Relaxed structures from a DFT study of these cases:
- a single W adatom on bare cubic TaN(100), distorted
- a 2-atom W cluster on bare cubic TaN(100), distorted
- a 3-atom W cluster on bare cubic TaN(100), distorted
- a 4-atom W cluster on bare cubic TaN(100), distorted
- a 5-atom W cluster on bare cubic TaN(100), distorted
- a 6-atom W cluster on bare cubic TaN(100), distorted

They can include metastable forms and reference structures, such as a clean host or a free molecule. Learned potentials proposed many of the starting structures, and made any amorphous part.

A slab (N48Ta48W6), relaxed in PBEsol with the first 32 atoms held:
102
Lattice="12.4087 0 0 0 12.4087 0 0 0 23.4" pbc="T T F"
N 0 0 2
N 3.102 0 2
N 6.204 0 2
N 9.307 0 2
Ta 1.551 1.551 2
Ta 4.653 1.551 2
Ta 7.755 1.551 2
Ta 10.858 1.551 2
N 0 3.102 2
N 3.102 3.102 2
N 6.204 3.102 2
N 9.307 3.102 2
Ta 1.551 4.653 2
Ta 4.653 4.653 2
Ta 7.755 4.653 2
Ta 10.858 4.653 2
N 0 6.204 2
N 3.102 6.204 2
N 6.204 6.204 2
N 9.307 6.204 2
Ta 1.551 7.755 2
Ta 4.653 7.755 2
Ta 7.755 7.755 2
Ta 10.858 7.755 2
N 0 9.306 2
N 3.102 9.306 2
N 6.204 9.306 2
N 9.307 9.306 2
Ta 1.551 10.858 2
Ta 4.653 10.858 2
Ta 7.755 10.858 2
Ta 10.858 10.858 2
N 4.663 7.629 4.033
N 1.513 7.875 4.024
N 4.73 1.41 4.075
N 10.934 1.371 4.092
N 1.495 1.716 4.107
N 7.624 1.719 4.103
Ta 9.374 3.008 4.138
N 7.779 4.489 4.136
N 4.597 4.829 4.109
N 10.74 4.753 4.086
Ta 2.918 6.146 4.077
Ta 9.134 6.239 4.109
N 7.754 7.92 4.104
Ta 12.239 9.326 4.119
Ta 3.278 9.37 4.081
N 1.59 10.71 4.132
N 7.837 10.721 4.13
N 10.826 11.048 4.113
Ta 6.352 12.339 4.146
Ta 3.023 0.01 4.156
Ta 9.195 0.066 4.169
Ta 3.19 3.104 4.183
Ta 12.258 3.126 4.172
Ta 6.056 3.178 4.193
N 1.525 4.496 4.201
Ta 0.029 6.159 4.245
Ta 6.31 6.208 4.235
N 10.836 7.626 4.198
Ta 9.459 9.308 4.164
N 4.67 11.001 4.2
Ta 0.147 12.369 4.198
Ta 6.158 9.325 4.291
Ta 1.588 7.795 6.137
Ta 7.79 1.488 6.173
Ta 10.869 1.498 6.178
Ta 1.536 1.573 6.18
Ta 4.576 1.621 6.156
Ta 10.838 4.585 6.23
N 2.997 6.107 6.243
N 9.463 6.232 6.195
Ta 4.573 7.759 6.174
N 12.382 9.346 6.235
N 3.092 9.457 6.239
Ta 4.614 4.593 6.266
Ta 7.683 4.64 6.343
Ta 10.714 10.818 6.268
Ta 7.714 10.875 6.323
Ta 1.562 11.087 6.307
N 3.167 0.013 6.443
N 6.16 0.098 6.36
N 9.261 3.081 6.437
Ta 7.842 7.614 6.369
N 9.318 9.201 6.39
N 12.36 0.031 6.488
N 6.218 3.046 6.462
N 12.396 3.034 6.496
N 2.977 3.168 6.455
Ta 1.253 4.804 6.515
Ta 11.142 7.468 6.49
Ta 4.859 10.748 6.575
N 9.304 12.394 6.56
N 11.872 5.657 7.581
N 7.593 6.059 7.76
N 6.479 10.222 7.781
W 5.757 6.356 8.074
W 3.147 6.55 8.226
W 2.823 9.059 8.228
W 0.271 9.345 8.2
W 0.646 6.905 8.507
W 5.335 8.852 8.539

A slab (N48Ta48W6, net moment 1.3 μB), relaxed in r2SCAN+rVV10 with the first 32 atoms held:
102
Lattice="12.4087 0 0 0 12.4087 0 0 0 23.4" pbc="T T F"
N 0 0 2
N 3.102 0 2
N 6.204 0 2
N 9.307 0 2
Ta 1.551 1.551 2
Ta 4.653 1.551 2
Ta 7.755 1.551 2
Ta 10.858 1.551 2
N 0 3.102 2
N 3.102 3.102 2
N 6.204 3.102 2
N 9.307 3.102 2
Ta 1.551 4.653 2
Ta 4.653 4.653 2
Ta 7.755 4.653 2
Ta 10.858 4.653 2
N 0 6.204 2
N 3.102 6.204 2
N 6.204 6.204 2
N 9.307 6.204 2
Ta 1.551 7.755 2
Ta 4.653 7.755 2
Ta 7.755 7.755 2
Ta 10.858 7.755 2
N 0 9.306 2
N 3.102 9.306 2
N 6.204 9.306 2
N 9.307 9.306 2
Ta 1.551 10.858 2
Ta 4.653 10.858 2
Ta 7.755 10.858 2
Ta 10.858 10.858 2
Ta 0.184 0.2 4.149
N 10.867 1.533 4.149
N 7.784 1.712 4.105
N 7.801 4.498 4.13
N 10.841 4.66 4.112
Ta 0.174 5.995 4.148
N 4.615 7.538 4.148
N 1.548 7.768 4.059
N 7.748 7.898 4.111
Ta 3.3 9.305 4.06
Ta 12.21 9.301 4.063
N 7.758 10.721 4.141
N 1.55 10.835 4.055
N 4.612 11.077 4.143
N 10.907 11.072 4.144
Ta 6.342 0.045 4.165
Ta 9.181 0.041 4.161
Ta 2.928 0.206 4.155
N 4.642 1.556 4.179
Ta 0.123 3.105 4.158
Ta 2.96 3.1 4.156
N 4.637 4.649 4.171
Ta 2.927 5.995 4.156
Ta 6.342 6.157 4.164
Ta 9.169 6.175 4.156
N 10.909 7.537 4.157
Ta 9.482 9.305 4.247
Ta 6.039 9.31 4.25
Ta 6.173 3.111 4.368
Ta 9.382 3.091 4.424
N 1.544 1.691 4.926
N 1.549 4.511 4.928
Ta 7.747 7.793 6.211
N 0.021 9.3 6.171
N 3.077 9.3 6.17
Ta 7.75 10.809 6.228
Ta 7.71 1.625 6.298
Ta 10.804 1.64 6.344
Ta 7.706 4.57 6.312
N 3.168 6.207 6.348
N 12.355 6.196 6.347
Ta 1.547 7.72 6.279
Ta 4.775 7.831 6.345
Ta 10.727 7.821 6.345
Ta 4.77 10.777 6.345
Ta 10.738 10.774 6.342
Ta 1.549 10.888 6.281
N 3.174 12.403 6.341
Ta 4.77 1.66 6.357
Ta 4.766 4.539 6.361
Ta 10.842 4.538 6.354
N 9.296 6.193 6.444
N 12.347 12.405 6.353
N 6.212 6.216 6.487
N 6.212 12.391 6.482
N 9.299 12.407 6.464
N 3.153 3.098 6.749
N 6.304 9.306 6.68
N 9.204 9.301 6.661
N 9.265 3.108 6.795
Ta 1.549 1.665 6.943
N 12.37 3.086 6.858
Ta 1.541 4.536 6.946
N 6.257 3.097 6.96
W 0.266 9.3 8.184
W 2.83 9.309 8.183
W 2.799 6.662 8.349
W 2.813 11.942 8.345
W 0.305 6.654 8.351
W 0.316 11.928 8.356

A slab (N48Ta48W6, net moment 2.6 μB), relaxed in RPBE with the first 32 atoms held:
102
Lattice="12.4087 0 0 0 12.4087 0 0 0 23.4" pbc="T T F"
N 0 0 2
N 3.102 0 2
N 6.204 0 2
N 9.307 0 2
Ta 1.551 1.551 2
Ta 4.653 1.551 2
Ta 7.755 1.551 2
Ta 10.858 1.551 2
N 0 3.102 2
N 3.102 3.102 2
N 6.204 3.102 2
N 9.307 3.102 2
Ta 1.551 4.653 2
Ta 4.653 4.653 2
Ta 7.755 4.653 2
Ta 10.858 4.653 2
N 0 6.204 2
N 3.102 6.204 2
N 6.204 6.204 2
N 9.307 6.204 2
Ta 1.551 7.755 2
Ta 4.653 7.755 2
Ta 7.755 7.755 2
Ta 10.858 7.755 2
N 0 9.306 2
N 3.102 9.306 2
N 6.204 9.306 2
N 9.307 9.306 2
Ta 1.551 10.858 2
Ta 4.653 10.858 2
Ta 7.755 10.858 2
Ta 10.858 10.858 2
N 1.55 7.783 4.106
Ta 3.261 9.306 4.108
Ta 12.247 9.306 4.111
N 1.551 10.83 4.106
Ta 6.294 0.037 4.208
Ta 9.225 0.029 4.206
Ta 0.164 0.191 4.19
Ta 2.94 0.193 4.193
N 4.634 1.569 4.208
N 10.865 1.565 4.183
N 7.78 1.663 4.166
Ta 0.121 3.102 4.179
Ta 2.969 3.102 4.177
N 7.781 4.541 4.166
N 4.634 4.635 4.208
N 10.865 4.639 4.183
Ta 0.164 6.013 4.19
Ta 2.94 6.011 4.193
Ta 6.294 6.167 4.208
Ta 9.225 6.175 4.206
N 4.589 7.557 4.193
N 10.929 7.56 4.197
N 7.754 7.876 4.164
N 7.754 10.737 4.164
N 4.589 11.055 4.193
N 10.929 11.053 4.197
Ta 6.057 9.306 4.286
Ta 9.457 9.306 4.283
Ta 6.185 3.102 4.403
Ta 9.351 3.102 4.463
N 1.55 1.69 4.972
N 1.55 4.514 4.972
Ta 7.757 7.791 6.307
N 3.113 9.306 6.272
N 12.402 9.306 6.273
Ta 7.757 10.822 6.306
N 3.155 0.01 6.446
N 12.367 0.004 6.446
Ta 7.728 1.623 6.404
Ta 7.727 4.58 6.404
N 3.155 6.194 6.446
N 12.367 6.2 6.446
Ta 1.553 7.733 6.357
Ta 4.778 7.815 6.431
Ta 10.73 7.818 6.433
Ta 4.778 10.797 6.431
Ta 10.73 10.795 6.434
Ta 1.553 10.88 6.357
Ta 10.823 1.639 6.459
Ta 4.75 1.651 6.455
Ta 4.75 4.553 6.455
Ta 10.823 4.565 6.459
N 9.295 0.012 6.578
N 6.22 6.207 6.596
N 9.295 6.192 6.578
N 6.22 12.406 6.596
N 6.298 9.306 6.779
N 9.212 9.306 6.782
N 3.153 3.102 6.913
N 9.271 3.102 6.926
Ta 1.549 1.652 7.027
N 12.367 3.102 6.98
Ta 1.55 4.551 7.027
N 6.254 3.102 7.052
W 0.26 9.306 8.305
W 2.837 9.307 8.305
W 0.298 6.654 8.483
W 2.813 6.653 8.482
W 0.299 11.958 8.483
W 2.814 11.96 8.481

A slab (N48Ta48W6, net moment 0.2 μB), relaxed in r2SCAN+rVV10 with the first 32 atoms held:
102
Lattice="12.4087 0 0 0 12.4087 0 0 0 23.4" pbc="T T F"
N 0 0 2
N 3.102 0 2
N 6.204 0 2
N 9.307 0 2
Ta 1.551 1.551 2
Ta 4.653 1.551 2
Ta 7.755 1.551 2
Ta 10.858 1.551 2
N 0 3.102 2
N 3.102 3.102 2
N 6.204 3.102 2
N 9.307 3.102 2
Ta 1.551 4.653 2
Ta 4.653 4.653 2
Ta 7.755 4.653 2
Ta 10.858 4.653 2
N 0 6.204 2
N 3.102 6.204 2
N 6.204 6.204 2
N 9.307 6.204 2
Ta 1.551 7.755 2
Ta 4.653 7.755 2
Ta 7.755 7.755 2
Ta 10.858 7.755 2
N 0 9.306 2
N 3.102 9.306 2
N 6.204 9.306 2
N 9.307 9.306 2
Ta 1.551 10.858 2
Ta 4.653 10.858 2
Ta 7.755 10.858 2
Ta 10.858 10.858 2
Ta 2.936 0.01 4.15
N 4.65 1.371 4.142
N 7.785 1.73 4.098
N 1.586 1.751 4.111
Ta 3.282 3.118 4.141
Ta 9.502 3.106 4.126
N 7.787 4.459 4.141
N 4.667 4.833 4.148
Ta 0.157 6.139 4.117
Ta 2.931 6.171 4.14
N 4.662 7.582 4.122
N 10.858 7.587 4.117
N 1.535 7.888 4.074
N 7.739 7.94 4.099
Ta 3.279 9.308 4.08
Ta 12.217 9.323 4.084
N 1.545 10.7 4.108
Ta 9.144 12.392 4.146
Ta 0.142 0.016 4.235
N 10.836 1.376 4.151
Ta 6.089 3.098 4.243
N 1.591 4.461 4.201
N 10.819 4.818 4.177
Ta 6.347 6.197 4.199
Ta 9.135 6.203 4.156
Ta 9.452 9.322 4.248
N 7.74 10.682 4.152
N 4.637 11.035 4.165
N 10.854 11.044 4.156
Ta 6.337 12.401 4.218
Ta 12.295 3.119 4.264
Ta 6.044 9.322 4.262
Ta 7.661 1.523 6.2
Ta 1.482 1.562 6.209
Ta 4.73 1.593 6.229
Ta 10.935 1.597 6.24
Ta 7.697 4.636 6.221
N 12.351 6.24 6.235
Ta 7.735 7.769 6.198
N 0.038 9.333 6.19
N 3.049 9.358 6.181
Ta 7.74 10.857 6.232
Ta 4.789 4.54 6.3
N 3.151 6.135 6.257
Ta 1.56 7.777 6.281
Ta 4.806 7.799 6.324
Ta 10.692 7.825 6.321
Ta 1.522 11.055 6.308
N 3.123 0.044 6.395
N 3.115 3.09 6.416
N 9.318 3.099 6.428
Ta 1.451 4.544 6.422
Ta 10.983 4.567 6.367
N 9.286 6.165 6.405
Ta 4.754 10.716 6.399
Ta 10.765 10.719 6.399
N 9.299 0.008 6.452
N 12.326 0.007 6.537
N 6.216 6.202 6.547
N 6.317 9.304 6.647
N 9.176 9.316 6.604
N 6.167 12.368 6.604
N 0.025 3.021 6.746
N 6.277 3.062 6.735
W 0.129 9.082 8.239
W 2.973 9.073 8.233
W 0.248 6.555 8.28
W 2.84 6.551 8.279
W 1.565 10.007 10.011
W 1.557 7.695 10.273

A slab (N48Ta48W6, net moment 0.6 μB), relaxed in RPBE with the first 32 atoms held:
102
Lattice="12.4087 0 0 0 12.4087 0 0 0 23.4" pbc="T T F"
N 0 0 2
N 3.102 0 2
N 6.204 0 2
N 9.307 0 2
Ta 1.551 1.551 2
Ta 4.653 1.551 2
Ta 7.755 1.551 2
Ta 10.858 1.551 2
N 0 3.102 2
N 3.102 3.102 2
N 6.204 3.102 2
N 9.307 3.102 2
Ta 1.551 4.653 2
Ta 4.653 4.653 2
Ta 7.755 4.653 2
Ta 10.858 4.653 2
N 0 6.204 2
N 3.102 6.204 2
N 6.204 6.204 2
N 9.307 6.204 2
Ta 1.551 7.755 2
Ta 4.653 7.755 2
Ta 7.755 7.755 2
Ta 10.858 7.755 2
N 0 9.306 2
N 3.102 9.306 2
N 6.204 9.306 2
N 9.307 9.306 2
Ta 1.551 10.858 2
Ta 4.653 10.858 2
Ta 7.755 10.858 2
Ta 10.858 10.858 2
N 1.544 7.894 4.123
N 7.743 7.905 4.147
Ta 3.257 9.315 4.136
Ta 12.25 9.33 4.138
Ta 2.966 -0.001 4.188
N 4.664 1.38 4.158
N 10.843 1.38 4.171
N 1.542 1.703 4.164
N 7.748 1.706 4.15
Ta 3.227 3.097 4.218
Ta 9.435 3.088 4.235
N 1.554 4.471 4.229
N 7.756 4.479 4.167
N 4.648 4.795 4.195
N 10.844 4.795 4.182
Ta 0.148 6.166 4.155
Ta 2.949 6.17 4.161
Ta 6.311 6.187 4.236
Ta 9.169 6.183 4.207
N 4.643 7.595 4.177
N 10.87 7.592 4.172
N 1.556 10.707 4.189
N 7.758 10.68 4.168
N 4.643 11.014 4.21
N 10.835 11.02 4.191
Ta 6.331 12.387 4.222
Ta 9.157 12.402 4.19
Ta 6.088 3.095 4.297
Ta 12.283 3.105 4.293
Ta 6.064 9.312 4.302
Ta 9.449 9.305 4.271
Ta 0.113 12.392 4.293
Ta 1.484 1.545 6.308
Ta 4.702 1.6 6.302
Ta 7.694 1.577 6.303
Ta 10.88 1.58 6.314
Ta 7.716 4.603 6.309
N 3.147 6.134 6.326
N 12.355 6.175 6.327
Ta 7.746 7.765 6.284
N 0.03 9.308 6.291
N 3.065 9.337 6.283
Ta 7.741 10.856 6.295
Ta 4.745 4.561 6.402
Ta 10.85 4.573 6.404
Ta 1.559 7.744 6.372
Ta 4.799 7.782 6.418
Ta 10.714 7.785 6.412
Ta 1.514 11.034 6.421
N 3.129 0.024 6.486
Ta 1.503 4.544 6.494
N 9.271 6.163 6.545
Ta 4.748 10.737 6.476
Ta 10.808 10.766 6.478
N 9.289 0.001 6.569
N 3.103 3.067 6.589
N 6.234 6.181 6.639
N 12.326 0.025 6.662
N 9.286 3.074 6.682
N 6.311 9.3 6.744
N 9.219 9.319 6.663
N 6.186 12.39 6.67
N 12.398 3.059 6.772
N 6.233 3.071 6.875
W 0.227 6.527 8.41
W 2.865 6.522 8.408
W 0.136 9.071 8.382
W 2.964 9.068 8.376
W 1.56 9.966 10.225
W 1.554 7.625 10.432
